Relaxed point defects in Sm2As4O9 (P-1)

Each is one defect in a periodic cell, named by the atoms that it adds and removes. Nearby atoms may have rearranged, and its site needn't be the most stable one. Unless it was free, the lattice is the bulk crystal's, which may come from another functional.

As in place of one O atom (As25O53Sm12, charge -4, atomic moments summing to 0.6 μB), loosely relaxed in r2SCAN:
90
Lattice="-2.5962 -5.6946 -9.23 -8.7206 7.3448 0.0192 0.4407 9.0043 -9.2181" pbc="T T T"
As -8.281 8.643 -17.684
O -1.617 4.613 -16.145
O -8.643 9.069 -16.062
As -5.609 7.009 -15.792
As -5.253 3.817 -15.628
O -2.313 0.815 -15.472
O -4.781 5.561 -14.964
O -3.951 2.957 -14.882
Sm -2.518 6.57 -14.883
Sm -9.186 6.786 -14.92
Sm -10.301 10.225 -14.645
O -6.748 7.198 -14.417
O -6.3 3.704 -14.185
O -8.14 11.136 -14.249
O -8.618 5.045 -13.361
O -8.961 8.537 -13.411
O -1.774 4.997 -13.226
Sm -6.78 9.468 -13.018
Sm -4.936 2.044 -12.804
Sm -7.907 12.92 -12.801
Sm -6.07 5.522 -12.734
O -4.452 9.425 -12.741
O -2.585 1.938 -12.647
O -3.841 6.597 -12.61
O -10.559 6.671 -12.592
O -6.065 11.564 -12.2
O -4.215 4.161 -12.13
As -10.002 8.364 -11.95
As -3.155 8.551 -12.003
As -9.713 5.12 -11.928
As -2.89 5.249 -11.839
O -6.784 7.615 -11.555
O -8.469 10.55 -11.587
O -6.63 3.277 -11.515
O -4.683 0.327 -11.202
O -4.546 -2.274 -10.582
O -6.401 5.482 -10.302
O -8.222 12.751 -10.327
As -8.852 11.064 -9.99
As -7.103 3.807 -9.925
As -6.951 7.185 -9.867
As -8.742 14.482 -9.847
As -2.091 -0.617 -9.513
As -4.531 -0.297 -9.504
O -7.076 15.006 -9.392
O -5.409 7.821 -9.246
O -7.475 10.375 -9.028
O -5.88 3.149 -8.826
As -4.066 3.015 -8.588
As -5.799 10.904 -8.623
As -2.313 -3.663 -8.546
As -3.92 7.044 -8.442
O -4.213 1.257 -8.274
O -4.428 5.429 -8.136
O -6.296 12.616 -8.14
O -3.646 -2.733 -7.924
As -1.518 -0.223 -7.301
O -5.812 10.451 -6.944
O -3.992 3.254 -6.835
O -4.187 7.563 -6.771
As -8.222 5.669 -6.741
As -0.735 2.343 -6.541
As -1.13 5.542 -6.505
As -7.45 2.445 -6.424
O -6.748 6.56 -6.347
O -4.738 -0.978 -6.093
O -6.289 1.271 -5.814
O -0.194 4.097 -5.834
Sm -4.836 5.175 -5.838
Sm -4.01 1.182 -5.712
O -8.149 8.876 -5.716
O -6.787 3.896 -5.61
Sm -5.884 8.582 -5.46
O -1.848 2.152 -5.134
O -8.996 5.57 -5.109
O -2.157 5.724 -5.057
O -2.628 -0.535 -4.288
O -4.55 6.819 -4.069
O -4.093 3.607 -3.995
Sm -9.208 7.758 -3.801
Sm -1.683 3.934 -3.545
O -6.887 7.681 -3.429
O -6.227 5.061 -3.084
O -8.545 9.918 -3.103
As -5.166 3.587 -2.589
As -5.624 6.771 -2.646
O -2.353 1.213 -2.495
O -9.159 5.909 -2.31
As -2.389 1.811 -0.799
O -0.813 0.974 -0.365

As in place of one Sm atom (As25O54Sm11, charge +2), loosely relaxed in r2SCAN:
90
Lattice="-2.5962 -5.6946 -9.23 -8.7206 7.3448 0.0192 0.4407 9.0043 -9.2181" pbc="T T T"
O -2.094 4.679 -16.127
As -5.655 7.091 -15.708
As -5.245 3.908 -15.645
O -2.329 0.883 -15.332
O -4.737 5.565 -15.017
O -4.032 2.804 -14.843
Sm -9.224 6.69 -14.732
As -2.26 2.566 -14.567
O -6.338 3.704 -14.283
O -6.769 7.22 -14.319
O -8.272 11.099 -14.143
O -9.015 8.452 -13.26
O -8.662 5.019 -13.207
O -1.839 5.24 -12.982
O -2.74 1.872 -12.869
Sm -5.151 2.066 -12.767
Sm -6.896 9.391 -12.766
Sm -6.209 5.499 -12.678
O -4.586 9.34 -12.61
Sm -8.207 12.833 -12.582
O -10.696 6.652 -12.486
O -3.99 6.696 -12.416
O -6.2 11.558 -12.353
O -4.304 4.195 -12.285
As -10.162 8.368 -11.932
As -3.328 8.388 -11.886
As -9.781 5.129 -11.811
As -3.047 5.247 -11.703
O -6.826 3.241 -11.596
O -4.982 0.185 -11.449
O -6.953 7.507 -11.388
O -8.541 10.588 -11.389
O -4.407 -1.971 -10.295
O -6.366 5.327 -10.252
O -8.271 12.83 -10.166
As -6.859 3.591 -9.894
As -4.963 -0.299 -9.763
As -8.796 11.107 -9.76
As -8.691 14.59 -9.757
As -6.831 7.023 -9.718
O -3.331 -4.392 -9.539
O -5.218 2.901 -9.53
O -5.134 7.571 -9.455
O -3.336 0.307 -9.333
O -7.259 10.6 -8.956
As -8.538 -0.179 -8.705
As -3.78 3.441 -8.596
As -3.787 6.914 -8.471
As -1.955 -0.429 -8.418
As -10.713 3.522 -8.443
As -5.675 11.233 -8.447
O -4.342 5.169 -8.185
O -2.624 -2.099 -8.057
O -6.161 13.035 -7.817
O -8.693 1.161 -7.436
O -4.161 2.981 -6.956
O -4.284 7.332 -6.857
O -2.269 0.115 -6.798
O -5.733 10.601 -6.833
O -7.236 3.626 -6.7
As -8.147 5.408 -6.681
As -1.135 5.478 -6.56
As -0.783 2.239 -6.547
As -7.741 2.031 -6.286
O -6.687 6.173 -6.191
O -4.711 -0.976 -6.088
O -0.133 4.062 -6
O -6.417 1.094 -5.856
Sm -4.7 5.073 -5.788
O -8.218 8.657 -5.836
Sm -2.88 -2.357 -5.601
Sm -5.918 8.486 -5.522
Sm -4.001 1.169 -5.437
O -9.096 5.321 -5.202
O -2.237 5.535 -5.188
O -1.832 2.176 -5.113
O -4.616 6.815 -4.182
O -2.697 -0.515 -4.109
O -4.196 3.432 -4.096
Sm -0.549 0.444 -3.752
Sm -1.722 3.856 -3.481
O -6.954 7.632 -3.545
O -6.302 4.98 -3.405
O -8.535 9.896 -3.098
As -5.736 6.665 -2.784
As -5.307 3.557 -2.704
O -2.272 1.641 -2.445
O -9.197 5.959 -2.231
As -2.342 1.988 -0.743
O -7.391 6.065 -0.291

As in place of one Sm atom (As25O54Sm11, charge +1, atomic moments summing to 0.8 μB), loosely relaxed in r2SCAN:
90
Lattice="-2.5962 -5.6946 -9.23 -8.7206 7.3448 0.0192 0.4407 9.0043 -9.2181" pbc="T T T"
As -8.137 8.651 -17.838
O -8.342 9.432 -16.265
O -2.103 4.687 -16.142
As -5.651 7.071 -15.746
As -5.236 3.905 -15.646
O -2.34 0.881 -15.357
O -4.716 5.574 -15.035
O -4.019 2.815 -14.847
Sm -9.197 6.717 -14.828
As -2.237 2.56 -14.589
O -6.763 7.201 -14.359
O -6.323 3.726 -14.273
O -8.262 11.091 -14.208
O -9.024 8.419 -13.291
O -8.667 5.062 -13.248
O -1.842 5.279 -13.042
O -2.725 1.887 -12.884
Sm -6.921 9.423 -12.87
Sm -5.143 2.072 -12.778
Sm -6.203 5.525 -12.686
Sm -8.172 12.843 -12.685
O -4.608 9.349 -12.637
O -10.727 6.659 -12.499
O -4.004 6.709 -12.414
O -4.294 4.207 -12.283
O -6.218 11.556 -12.274
As -10.153 8.363 -11.953
As -9.795 5.149 -11.857
As -3.355 8.411 -11.894
As -3.023 5.267 -11.74
O -6.812 3.265 -11.57
O -8.606 10.558 -11.502
O -4.97 0.21 -11.428
O -6.924 7.544 -11.427
O -4.402 -1.963 -10.297
O -6.35 5.376 -10.26
O -8.269 12.773 -10.256
As -6.848 3.651 -9.878
As -8.84 11.067 -9.868
As -6.871 7.077 -9.75
As -8.674 14.525 -9.788
As -4.916 -0.28 -9.747
O -3.207 -4.352 -9.605
O -5.23 2.94 -9.471
O -3.258 0.295 -9.378
O -5.205 7.649 -9.37
O -7.345 10.431 -9.063
As -3.787 3.532 -8.576
As -5.748 11.028 -8.537
As -1.898 -0.407 -8.409
As -10.641 3.505 -8.432
As -3.83 6.944 -8.446
O -2.535 -2.104 -8.095
O -4.434 5.217 -8.15
O -6.265 12.767 -7.982
O -4.109 3.034 -6.94
O -5.816 10.488 -6.883
O -2.301 0.093 -6.797
O -4.231 7.373 -6.816
As -8.045 5.387 -6.621
As -0.788 2.269 -6.534
As -1.17 5.493 -6.535
As -7.743 2.055 -6.404
O -6.675 6.361 -6.189
O -4.725 -0.964 -6.143
O -7.075 3.864 -6.14
O -0.151 4.077 -6
O -6.38 1.205 -5.814
O -8.233 8.695 -5.811
Sm -4.796 5.073 -5.728
Sm -2.856 -2.299 -5.645
Sm -4.025 1.192 -5.45
Sm -5.929 8.519 -5.494
O -9.102 5.467 -5.185
O -1.85 2.187 -5.109
O -2.233 5.565 -5.14
O -2.721 -0.496 -4.11
O -4.209 3.424 -4.069
O -4.616 6.834 -4.143
Sm -0.547 0.426 -3.764
Sm -1.734 3.858 -3.479
O -6.952 7.661 -3.486
O -6.286 5 -3.381
O -8.545 9.907 -3.139
As -5.316 3.558 -2.671
As -5.733 6.689 -2.737
O -2.261 1.628 -2.415
O -9.187 5.945 -2.25
As -2.262 1.981 -0.718
O -7.392 5.988 -0.275

Se in place of one As atom (As23O54SeSm12, charge -1), relaxed in r2SCAN:
90
Lattice="-2.5962 -5.6946 -9.23 -8.7206 7.3448 0.0192 0.4407 9.0043 -9.2181" pbc="T T T"
As -8.425 8.597 -17.708
O -1.718 4.749 -16.098
O -8.675 9.042 -16.052
As -5.655 7.137 -15.877
As -5.241 3.905 -15.752
O -2.374 0.751 -15.448
O -4.684 5.64 -15.296
O -3.953 3.03 -14.984
Sm -9.194 6.768 -14.944
Sm -2.515 6.74 -14.769
Sm -10.36 10.197 -14.677
O -6.741 7.216 -14.461
O -6.279 3.831 -14.296
O -8.2 11.157 -14.326
O -9.041 8.482 -13.36
O -8.665 5.086 -13.306
O -1.747 5.043 -13.162
Sm -4.979 2.112 -12.973
Sm -6.85 9.456 -13.029
O -4.122 6.867 -12.937
Sm -6.002 5.607 -12.754
O -2.683 1.911 -12.735
O -4.563 9.487 -12.692
Sm -8.052 12.877 -12.72
O -10.705 6.663 -12.481
O -6.166 11.6 -12.276
O -4.192 4.211 -12.124
As -3.473 8.26 -12.052
As -9.718 5.189 -11.88
As -10.131 8.372 -11.946
O -6.636 3.287 -11.629
Se -2.627 4.784 -11.589
O -8.48 10.53 -11.635
O -4.953 0.242 -11.496
O -6.775 7.617 -11.516
O -4.484 -1.928 -10.281
O -6.346 5.445 -10.312
O -8.457 12.698 -10.317
As -6.971 3.737 -9.998
As -8.926 10.916 -10.012
As -6.958 7.129 -9.856
As -0.2 7.086 -9.853
As -5.045 -0.229 -9.82
O -3.438 0.357 -9.267
O -7.3 14.973 -9.252
O -5.405 7.739 -9.178
O -3.66 -4.371 -9.129
O -5.562 3.009 -9.121
O -7.458 10.292 -9.11
As -3.95 3.617 -8.605
As -5.845 10.877 -8.618
As -10.796 3.604 -8.521
As -2.02 -0.406 -8.429
As -3.931 7.008 -8.438
O -2.691 -2.079 -8.051
O -4.546 5.297 -8.119
O -6.422 12.58 -8.146
O -3.994 3.134 -6.936
O -5.893 10.418 -6.934
O -2.268 0.113 -6.806
O -4.185 7.4 -6.765
As -1.131 5.434 -6.567
As -7.572 2.309 -6.535
As -0.742 2.268 -6.499
As -7.979 5.485 -6.533
O -4.742 -0.863 -6.29
O -6.618 6.47 -6.13
O -6.993 4.005 -5.942
O -0.154 3.985 -5.92
O -6.299 1.377 -5.834
Sm -4.727 5.158 -5.686
O -8.204 8.68 -5.745
Sm -3.984 1.23 -5.476
Sm -5.879 8.593 -5.419
O -2.218 5.568 -5.157
O -1.821 2.17 -5.075
O -9.055 5.56 -5.121
O -2.682 -0.454 -4.144
O -4.146 3.481 -4.051
O -4.557 6.881 -4.105
Sm -0.529 0.431 -3.75
Sm -1.65 3.881 -3.49
O -6.904 7.689 -3.405
O -6.21 5.05 -3.263
O -8.49 9.899 -3.013
As -5.643 6.751 -2.685
As -5.241 3.562 -2.649
O -2.163 1.64 -2.389
O -9.178 5.913 -2.272
As -2.495 2.038 -0.748

Se in place of one As atom (As23O54SeSm12, charge -3), loosely relaxed in r2SCAN:
90
Lattice="-2.5962 -5.6946 -9.23 -8.7206 7.3448 0.0192 0.4407 9.0043 -9.2181" pbc="T T T"
As -8.94 9.547 -17.709
O -1.802 4.619 -16.097
O -8.795 9.187 -16.006
As -5.548 7.085 -15.788
As -5.137 3.909 -15.69
O -2.353 0.75 -15.174
Sm -9.093 6.851 -15.157
O -4.606 5.616 -15.061
O -3.944 2.937 -14.903
Sm -10.331 10.248 -14.51
O -6.678 7.228 -14.413
O -6.295 3.768 -14.335
O -8.116 11.221 -14.283
O -8.624 5.149 -13.339
O -9.013 8.463 -13.345
O -1.851 5.132 -13.209
Sm -4.962 2.027 -12.935
Sm -6.872 9.479 -12.875
Sm -6.176 5.516 -12.769
O -4.554 9.261 -12.576
O -2.641 1.953 -12.516
Sm -8.095 12.905 -12.542
O -10.723 6.652 -12.396
O -4.303 4.179 -12.281
O -3.967 6.644 -12.294
O -6.157 11.604 -12.082
As -9.719 5.161 -11.928
As -10.046 8.337 -11.883
As -3.284 8.319 -11.893
As -2.947 5.15 -11.807
O -6.691 3.214 -11.662
O -8.585 10.552 -11.653
O -5.001 0.124 -11.476
O -6.853 7.53 -11.49
O -4.329 -2.104 -10.344
O -6.476 5.342 -10.306
O -8.667 12.75 -10.343
As -7.061 3.618 -10.023
As -9.024 11.066 -10.005
As -0.6 7.789 -9.949
As -5.054 -0.472 -9.818
As -7.108 7.025 -9.846
O -3.604 0.341 -9.187
O -5.664 2.934 -9.127
O -5.609 7.6 -9.056
O -7.622 10.44 -9.044
As -5.905 10.979 -8.682
As -4.003 3.449 -8.625
O -8.119 14.982 -8.639
As -4.013 6.919 -8.536
As -2.041 -0.321 -8.406
Se -9.771 3.019 -8.235
O -4.502 5.184 -8.154
O -6.182 12.63 -8.194
O -2.489 -1.954 -8.106
O -4.06 3.004 -6.952
O -5.86 10.397 -6.993
O -4.109 7.358 -6.869
O -2.247 0.178 -6.716
As -0.742 2.315 -6.624
As -7.897 5.427 -6.605
As -1.059 5.519 -6.567
As -7.399 2.208 -6.448
O -4.661 -0.908 -6.148
O -6.872 3.976 -6.062
O -6.551 6.432 -6.143
O -8.818 11.353 -6.035
Sm -2.714 -2.252 -5.894
O -8.199 8.682 -5.91
Sm -4.688 5.101 -5.725
Sm -5.868 8.588 -5.597
O -6.183 1.374 -5.496
Sm -3.908 1.203 -5.334
O -1.775 2.244 -5.164
O -8.996 5.496 -5.19
O -2.214 5.534 -5.186
O -4.52 6.833 -4.154
O -2.647 -0.634 -4.098
O -4.2 3.465 -4.072
Sm -9.198 7.8 -3.885
O -6.867 7.734 -3.576
Sm -1.626 3.884 -3.529
O -6.242 5.046 -3.336
O -8.471 9.887 -3.181
As -5.67 6.766 -2.79
O -2.347 1.697 -2.725
As -5.233 3.634 -2.625
O -8.919 6.116 -2.253
As -2.438 1.814 -0.979
O -1.093 0.725 -0.647

Se in place of one As atom (As23O54SeSm12, charge -2, atomic moments summing to 0.7 μB), loosely relaxed in r2SCAN:
90
Lattice="-2.5962 -5.6946 -9.23 -8.7206 7.3448 0.0192 0.4407 9.0043 -9.2181" pbc="T T T"
As -8.443 8.604 -17.708
O -1.671 4.694 -16.212
O -8.665 9.027 -16.048
As -5.627 7.14 -15.874
As -5.241 3.9 -15.743
O -2.372 0.78 -15.399
O -4.686 5.632 -15.276
O -3.954 3.038 -14.968
Sm -9.19 6.804 -14.942
Sm -2.47 6.626 -14.725
Sm -10.342 10.296 -14.605
O -6.721 7.237 -14.458
O -8.123 11.103 -14.356
O -6.287 3.829 -14.288
O -1.613 5.027 -13.424
O -8.663 5.104 -13.313
O -9.036 8.491 -13.338
Sm -4.975 2.12 -12.954
Sm -6.833 9.46 -13.023
O -4.119 6.856 -12.912
Sm -6.002 5.611 -12.754
O -2.687 1.913 -12.686
O -4.544 9.479 -12.673
Sm -8.211 12.84 -12.745
O -10.703 6.664 -12.452
O -6.203 11.61 -12.296
O -4.25 4.202 -12.11
As -3.446 8.244 -12.052
As -9.706 5.191 -11.879
As -10.124 8.378 -11.921
O -6.696 3.266 -11.613
O -8.504 10.52 -11.618
O -4.991 0.229 -11.504
O -6.768 7.617 -11.501
Se -2.854 4.759 -11.192
O -4.522 -1.942 -10.287
O -6.325 5.44 -10.31
O -8.465 12.704 -10.301
As -6.909 3.724 -9.967
As -8.957 10.929 -10.005
As -0.219 7.09 -9.856
As -5.062 -0.235 -9.826
As -6.957 7.111 -9.845
O -3.437 0.324 -9.32
O -5.426 2.991 -9.224
O -7.333 14.982 -9.228
O -3.735 -4.343 -9.103
O -5.424 7.72 -9.132
O -7.49 10.301 -9.083
As -2.102 -3.731 -8.618
As -5.867 10.881 -8.622
As -2.011 -0.407 -8.465
As -3.869 3.592 -8.542
As -3.921 6.984 -8.433
O -6.437 12.583 -8.15
O -4.506 5.271 -8.086
O -2.663 -2.072 -8.027
O -2.236 0.217 -6.882
O -4.042 3.128 -6.858
O -5.889 10.431 -6.936
O -4.158 7.396 -6.758
As -7.517 2.277 -6.56
As -7.959 5.486 -6.565
As -0.736 2.284 -6.507
As -1.112 5.457 -6.543
O -4.712 -0.875 -6.293
O -6.597 6.471 -6.158
O -6.977 3.997 -6.001
O -0.145 4.003 -5.887
O -6.248 1.355 -5.839
O -8.196 8.684 -5.768
Sm -4.728 5.143 -5.663
Sm -3.957 1.2 -5.467
Sm -5.871 8.59 -5.435
O -9.019 5.593 -5.15
O -1.805 2.166 -5.075
O -2.218 5.57 -5.144
O -2.664 -0.488 -4.161
O -4.551 6.901 -4.106
O -4.139 3.473 -4.012
Sm -0.519 0.423 -3.772
Sm -1.646 3.878 -3.495
O -6.903 7.695 -3.425
O -6.206 5.061 -3.316
O -8.479 9.898 -3.011
As -5.29 3.576 -2.651
As -5.648 6.746 -2.701
O -2.149 1.628 -2.41
O -9.182 5.926 -2.269
As -2.54 2.024 -0.783

Se in place of one As atom (As23O54SeSm12, atomic moments summing to 0.7 μB), loosely relaxed in r2SCAN:
90
Lattice="-2.5962 -5.6946 -9.23 -8.7206 7.3448 0.0192 0.4407 9.0043 -9.2181" pbc="T T T"
As -8.378 8.597 -17.703
O -1.702 4.763 -16.119
O -8.667 9.031 -16.051
As -5.652 7.127 -15.847
As -5.237 3.919 -15.749
O -2.386 0.746 -15.472
O -4.679 5.645 -15.238
O -3.955 3.029 -14.99
Sm -9.211 6.771 -14.944
Sm -10.359 10.179 -14.73
O -6.736 7.219 -14.431
O -6.284 3.818 -14.3
O -8.217 11.164 -14.304
O -9.051 8.498 -13.369
O -8.641 5.11 -13.284
O -1.793 5.04 -13.205
Sm -4.997 2.062 -13.018
Sm -6.877 9.457 -13.007
Sm -6.075 5.6 -12.763
O -4.01 6.765 -12.766
O -2.67 1.981 -12.717
O -4.582 9.408 -12.697
Sm -7.992 12.892 -12.716
O -10.715 6.685 -12.507
O -6.148 11.577 -12.239
O -4.207 4.198 -12.14
As -3.422 8.296 -12.012
As -10.135 8.39 -11.951
As -9.724 5.222 -11.874
O -6.611 3.283 -11.65
Se -2.727 4.909 -11.743
O -8.538 10.582 -11.623
O -4.944 0.239 -11.506
O -6.81 7.605 -11.513
O -4.474 -1.927 -10.29
O -6.347 5.429 -10.324
O -8.377 12.726 -10.3
As -6.981 3.718 -10.019
As -8.893 10.977 -9.977
As -6.98 7.104 -9.853
As -5.045 -0.231 -9.829
As -0.14 7.106 -9.827
O -3.443 0.366 -9.269
O -7.23 14.998 -9.281
O -5.436 7.729 -9.166
O -3.654 -4.37 -9.138
O -5.592 2.996 -9.114
O -7.465 10.304 -9.109
As -10.783 3.6 -8.551
As -3.974 3.596 -8.609
As -5.833 10.876 -8.611
As -2.021 -0.385 -8.44
As -3.953 6.992 -8.445
O -6.394 12.582 -8.151
O -2.673 -2.073 -8.09
O -4.563 5.281 -8.122
O -4.01 3.117 -6.94
O -5.902 10.42 -6.931
O -2.291 0.078 -6.797
O -4.177 7.396 -6.774
As -1.144 5.423 -6.584
As -7.581 2.307 -6.513
As -0.745 2.261 -6.503
As -7.98 5.478 -6.532
O -4.745 -0.872 -6.24
O -6.621 6.462 -6.127
O -7.002 4.001 -5.908
O -0.164 3.982 -5.93
O -6.315 1.369 -5.805
Sm -4.734 5.141 -5.691
O -8.206 8.678 -5.745
Sm -2.916 -2.21 -5.63
Sm -3.994 1.236 -5.466
Sm -5.885 8.58 -5.425
O -2.22 5.571 -5.165
O -1.824 2.162 -5.081
O -9.067 5.556 -5.123
O -2.681 -0.457 -4.14
O -4.564 6.861 -4.112
O -4.151 3.467 -4.047
Sm -0.52 0.44 -3.742
Sm -1.648 3.878 -3.497
O -6.903 7.681 -3.402
O -6.211 5.035 -3.239
O -8.478 9.912 -3.021
As -5.64 6.748 -2.683
As -5.225 3.556 -2.631
O -2.167 1.639 -2.396
O -9.191 5.909 -2.263
As -2.489 2.045 -0.751

Se in place of one As atom (As23O54SeSm12, charge +1), loosely relaxed in r2SCAN:
90
Lattice="-2.5962 -5.6946 -9.23 -8.7206 7.3448 0.0192 0.4407 9.0043 -9.2181" pbc="T T T"
As -8.34 8.609 -17.668
O -1.711 4.752 -16.122
O -8.674 9.055 -16.027
As -5.647 7.101 -15.78
As -5.221 3.922 -15.72
O -2.374 0.743 -15.451
O -4.643 5.637 -15.191
O -3.959 3.006 -14.965
Sm -9.215 6.773 -14.918
Sm -10.367 10.181 -14.69
O -6.734 7.183 -14.369
O -6.295 3.81 -14.291
O -8.229 11.162 -14.269
O -9.045 8.504 -13.342
O -8.671 5.074 -13.246
O -1.864 5.091 -13.214
Sm -4.999 2.058 -13.005
Sm -6.87 9.453 -12.942
O -2.679 1.95 -12.693
Sm -6.221 5.524 -12.71
Sm -7.997 12.893 -12.702
O -3.906 6.603 -12.571
O -4.496 9.476 -12.602
O -10.716 6.663 -12.52
O -6.148 11.579 -12.243
O -4.222 4.179 -12.123
As -9.795 5.18 -11.856
Se -2.985 5.296 -11.909
As -10.137 8.375 -11.928
As -3.172 8.669 -11.854
O -6.631 3.279 -11.627
O -8.568 10.609 -11.612
O -4.974 0.182 -11.534
O -6.837 7.581 -11.496
O -4.459 -2.043 -10.43
O -6.392 5.41 -10.288
O -8.282 12.75 -10.286
As -7.003 3.687 -9.981
As -8.864 11.03 -9.958
As -5.02 -0.339 -9.876
As -6.955 7.116 -9.819
As -0.065 7.12 -9.817
O -3.403 0.267 -9.379
O -3.521 -4.424 -9.276
O -7.14 15.021 -9.33
O -5.358 7.712 -9.245
O -5.604 2.989 -9.086
O -7.427 10.317 -9.135
As -10.702 3.552 -8.556
As -3.969 3.582 -8.622
As -5.815 10.906 -8.588
As -1.993 -0.41 -8.484
As -3.913 6.988 -8.449
O -2.641 -2.112 -8.164
O -4.527 5.275 -8.134
O -6.385 12.602 -8.12
O -4.006 3.108 -6.947
O -5.906 10.434 -6.912
O -2.335 0.033 -6.841
O -4.187 7.401 -6.791
As -7.972 5.44 -6.551
As -1.137 5.45 -6.608
As -7.593 2.277 -6.479
As -0.753 2.257 -6.512
O -6.629 6.45 -6.161
O -4.751 -0.893 -6.132
O -7.003 3.984 -5.891
O -0.206 3.979 -5.915
O -6.331 1.338 -5.757
O -8.202 8.679 -5.771
Sm -2.858 -2.18 -5.723
Sm -4.742 5.142 -5.702
Sm -4.012 1.242 -5.5
Sm -5.881 8.564 -5.453
O -2.233 5.6 -5.2
O -1.832 2.115 -5.085
O -9.071 5.56 -5.145
O -2.656 -0.467 -4.127
O -4.143 3.462 -4.058
O -4.561 6.86 -4.124
Sm -9.187 7.76 -3.758
Sm -1.663 3.912 -3.613
O -6.891 7.686 -3.413
O -6.207 5.033 -3.258
O -8.562 9.892 -3.045
As -5.631 6.741 -2.693
As -5.222 3.56 -2.638
O -2.36 1.364 -2.318
O -9.191 5.913 -2.264
As -2.438 2.004 -0.669

Se in place of one As atom (As23O54SeSm12, charge +1), loosely relaxed in HSE06:
90
Lattice="-2.5962 -5.6946 -9.23 -8.7206 7.3448 0.0192 0.4407 9.0043 -9.2181" pbc="T T T"
As -8.349 8.609 -17.653
O -1.745 4.752 -16.101
O -8.693 9.06 -16.023
As -5.635 7.1 -15.762
As -5.216 3.923 -15.7
O -2.365 0.732 -15.424
O -4.646 5.636 -15.189
O -3.963 3.003 -14.943
Sm -9.208 6.778 -14.909
Sm -10.372 10.172 -14.692
O -6.728 7.167 -14.366
O -6.297 3.811 -14.286
O -8.232 11.159 -14.265
O -9.041 8.502 -13.346
O -8.676 5.093 -13.243
O -1.875 5.107 -13.213
Sm -4.993 2.063 -12.997
Sm -6.864 9.464 -12.934
O -2.675 1.953 -12.712
Sm -6.224 5.517 -12.715
Sm -7.997 12.888 -12.71
O -3.907 6.605 -12.564
O -4.481 9.492 -12.619
O -10.721 6.664 -12.515
O -6.155 11.592 -12.267
O -4.227 4.189 -12.15
As -9.808 5.183 -11.872
Se -3 5.299 -11.933
As -10.142 8.372 -11.947
As -3.166 8.683 -11.868
O -4.959 0.181 -11.553
O -6.619 3.268 -11.637
O -8.545 10.599 -11.616
O -6.817 7.58 -11.516
O -4.478 -2.047 -10.45
O -6.407 5.408 -10.315
O -8.291 12.749 -10.312
As -6.991 3.686 -10.001
As -8.85 11.031 -9.975
As -5.018 -0.345 -9.904
As -6.952 7.11 -9.848
As -0.057 7.115 -9.847
O -3.413 0.241 -9.371
O -3.514 -4.396 -9.282
O -7.145 14.997 -9.324
O -5.368 7.688 -9.242
O -5.597 3.008 -9.099
O -7.425 10.341 -9.134
As -3.978 3.586 -8.596
As -5.823 10.908 -8.562
As -2.007 -0.413 -8.466
As -10.709 3.556 -8.524
As -3.927 6.986 -8.437
O -2.63 -2.112 -8.132
O -4.519 5.276 -8.112
O -6.368 12.603 -8.094
O -4.027 3.105 -6.93
O -5.929 10.436 -6.894
O -2.355 0.039 -6.836
O -4.207 7.411 -6.79
As -1.125 5.445 -6.592
As -7.585 2.274 -6.46
As -0.746 2.258 -6.492
As -7.96 5.434 -6.534
O -4.741 -0.902 -6.105
O -6.618 6.437 -6.136
O -7 3.979 -5.892
O -0.201 3.976 -5.919
O -8.205 8.672 -5.753
Sm -2.858 -2.169 -5.709
O -6.331 1.33 -5.738
Sm -4.736 5.148 -5.702
Sm -4.014 1.238 -5.508
Sm -5.886 8.561 -5.462
O -2.224 5.585 -5.198
O -1.836 2.121 -5.08
O -9.064 5.544 -5.144
O -2.648 -0.459 -4.132
O -4.142 3.483 -4.064
O -4.558 6.86 -4.134
Sm -9.178 7.762 -3.761
Sm -1.663 3.913 -3.619
O -6.888 7.685 -3.442
O -6.205 5.035 -3.26
O -8.573 9.898 -3.068
As -5.229 3.565 -2.66
As -5.635 6.741 -2.715
O -2.354 1.353 -2.317
O -9.167 5.912 -2.286
As -2.436 2.001 -0.677
